Relaxed surfaces of LiB (P63/mmc)

Miller indices refer to the conventional cell with roughly a = 3.0 Å, c = 11.0 Å. A slab's termination, or an adsorbate's site, needn't be the most stable one. Unless it was free, the lattice is the bulk crystal's, which may come from another functional.

A (0001) slab (4 B and 4 Li atoms), relaxed in r2SCAN:
8
Lattice="3.0501 0 0 -1.5251 2.6415 0 0 0 22.4791" pbc="T T F"
Li 1.525 0.881 6.977
B 0 0 8.299
B 0 1.761 8.299
Li 1.525 0.881 9.715
Li 0 1.761 12.764
B 0 0 14.181
B 1.525 0.881 14.18
Li 0 1.761 15.502

A (0001) slab with H added as an adsorbate (16 B, 1 H and 16 Li atoms), relaxed in r2SCAN with the first 16 atoms held:
33
Lattice="6.1003 0 0 -3.0501 5.283 0 0 0 22.4791" pbc="T T F"
Li 1.525 0.881 5.727
Li 4.575 0.881 5.727
Li 0 3.522 5.727
Li 3.05 3.522 5.727
B 0 0 7.049
B 3.05 0 7.049
B 0 1.761 7.049
B 3.05 1.761 7.049
B -1.525 2.642 7.049
B 1.525 2.642 7.049
B -1.525 4.403 7.049
B 1.525 4.403 7.049
Li 1.525 0.881 8.465
Li 4.575 0.881 8.465
Li 0 3.522 8.465
Li 3.05 3.522 8.465
Li -0.04 1.784 11.488
Li 3.09 1.784 11.488
Li -1.525 4.356 11.488
Li 1.525 4.403 11.474
B 0.001 0.001 12.845
B 3.049 0.001 12.845
B 1.525 0.881 12.754
B 1.525 2.64 12.845
B 4.575 0.885 12.927
B -0.004 3.52 12.927
B 3.054 3.52 12.927
B -1.525 2.642 12.999
Li 1.525 4.403 14.267
Li 0.165 1.666 14.416
Li 2.885 1.666 14.416
Li -1.525 4.593 14.416
H 1.525 0.881 15.585

A (0001) slab with H added as an adsorbate (16 B, 1 H and 16 Li atoms), relaxed in r2SCAN with the first 16 atoms held:
33
Lattice="6.1003 0 0 -3.0501 5.283 0 0 0 22.4791" pbc="T T F"
Li 1.525 0.881 5.727
Li 4.575 0.881 5.727
Li 0 3.522 5.727
Li 3.05 3.522 5.727
B 0 0 7.049
B 3.05 0 7.049
B 0 1.761 7.049
B 3.05 1.761 7.049
B -1.525 2.642 7.049
B 1.525 2.642 7.049
B -1.525 4.403 7.049
B 1.525 4.403 7.049
Li 1.525 0.881 8.465
Li 4.575 0.881 8.465
Li 0 3.522 8.465
Li 3.05 3.522 8.465
Li 1.525 4.403 11.444
Li 0.037 1.74 11.54
Li 3.013 1.74 11.54
Li -1.525 4.445 11.54
B 4.575 0.874 12.888
B -1.525 2.642 12.908
B 1.525 2.677 12.873
B 0.006 3.525 12.888
B 3.044 3.525 12.888
B 0.031 5.265 12.873
B 3.019 5.265 12.873
B 1.525 0.881 13.034
Li -0.025 1.775 14.243
Li 3.075 1.775 14.243
Li -1.525 4.374 14.243
Li 1.525 4.403 14.233
H 1.525 0.881 14.387

A (0001) slab with H added as an adsorbate (16 B, 1 H and 16 Li atoms), relaxed in r2SCAN with the first 16 atoms held:
33
Lattice="6.1003 0 0 -3.0501 5.283 0 0 0 22.4791" pbc="T T F"
Li 1.525 0.881 5.727
Li 4.575 0.881 5.727
Li 0 3.522 5.727
Li 3.05 3.522 5.727
B 0 0 7.049
B 3.05 0 7.049
B 0 1.761 7.049
B 3.05 1.761 7.049
B -1.525 2.642 7.049
B 1.525 2.642 7.049
B -1.525 4.403 7.049
B 1.525 4.403 7.049
Li 1.525 0.881 8.465
Li 4.575 0.881 8.465
Li 0 3.522 8.465
Li 3.05 3.522 8.465
Li 0 1.761 11.501
Li 3.05 1.761 11.497
Li -1.525 4.403 11.497
Li 1.525 4.403 11.497
B 0 0 12.896
B 3.05 0 12.912
B 1.525 0.88 12.895
B 4.575 0.88 12.895
B -1.525 2.642 12.896
B 1.525 2.642 12.896
B 0 3.522 12.895
B 3.05 3.522 12.912
Li 0 1.761 14.347
Li 3.05 1.761 14.379
Li -1.525 4.403 14.379
Li 1.525 4.403 14.379
H 0 1.761 16.029

A (0001) slab with CH3 added as an adsorbate (16 B, 1 C, 3 H and 16 Li atoms), relaxed in r2SCAN with the first 16 atoms held:
36
Lattice="6.1003 0 0 -3.0501 5.283 0 0 0 22.4791" pbc="T T F"
Li 1.525 0.881 5.727
Li 4.575 0.881 5.727
Li 0 3.522 5.727
Li 3.05 3.522 5.727
B 0 0 7.049
B 3.05 0 7.049
B 0 1.761 7.049
B 3.05 1.761 7.049
B -1.525 2.642 7.049
B 1.525 2.642 7.049
B -1.525 4.403 7.049
B 1.525 4.403 7.049
Li 1.525 0.881 8.465
Li 4.575 0.881 8.465
Li 0 3.522 8.465
Li 3.05 3.522 8.465
Li 3.135 1.816 11.488
Li 0.086 1.867 11.499
Li -1.396 4.433 11.499
Li 1.567 4.433 11.499
B 0.086 0.056 12.76
B 1.609 0.935 12.859
B 4.663 0.936 12.858
B 3.136 3.58 12.858
B 3.136 0.05 12.951
B -1.434 2.7 12.95
B 1.606 2.7 12.951
B 0.086 3.578 13.029
Li 3.137 1.817 14.271
Li 0.086 1.598 14.437
Li -1.628 4.568 14.436
Li 1.802 4.569 14.437
C 0.087 0.052 16.13
H 0.101 1.04 16.624
H -2.112 4.824 16.615
H 2.272 4.847 16.615

A (0001) slab with CH3 added as an adsorbate (16 B, 1 C, 3 H and 16 Li atoms), relaxed in r2SCAN with the first 16 atoms held:
36
Lattice="6.1003 0 0 -3.0501 5.283 0 0 0 22.4791" pbc="T T F"
Li 1.525 0.881 5.727
Li 4.575 0.881 5.727
Li 0 3.522 5.727
Li 3.05 3.522 5.727
B 0 0 7.049
B 3.05 0 7.049
B 0 1.761 7.049
B 3.05 1.761 7.049
B -1.525 2.642 7.049
B 1.525 2.642 7.049
B -1.525 4.403 7.049
B 1.525 4.403 7.049
Li 1.525 0.881 8.465
Li 4.575 0.881 8.465
Li 0 3.522 8.465
Li 3.05 3.522 8.465
Li 0 1.761 11.481
Li 3.05 1.761 11.477
Li -1.525 4.403 11.477
Li 1.525 4.403 11.477
B 0 0.002 12.874
B 3.05 0 12.886
B 1.523 0.881 12.873
B 4.577 0.882 12.873
B -1.524 2.64 12.874
B 1.523 2.641 12.874
B 0 3.52 12.873
B 3.05 3.522 12.886
Li 3.048 1.761 14.317
Li -1.524 4.4 14.317
Li 1.526 4.405 14.317
Li 0 1.761 14.379
C 0 1.761 16.476
H -0.503 0.884 16.901
H 1.011 1.764 16.901
H -0.508 2.635 16.901
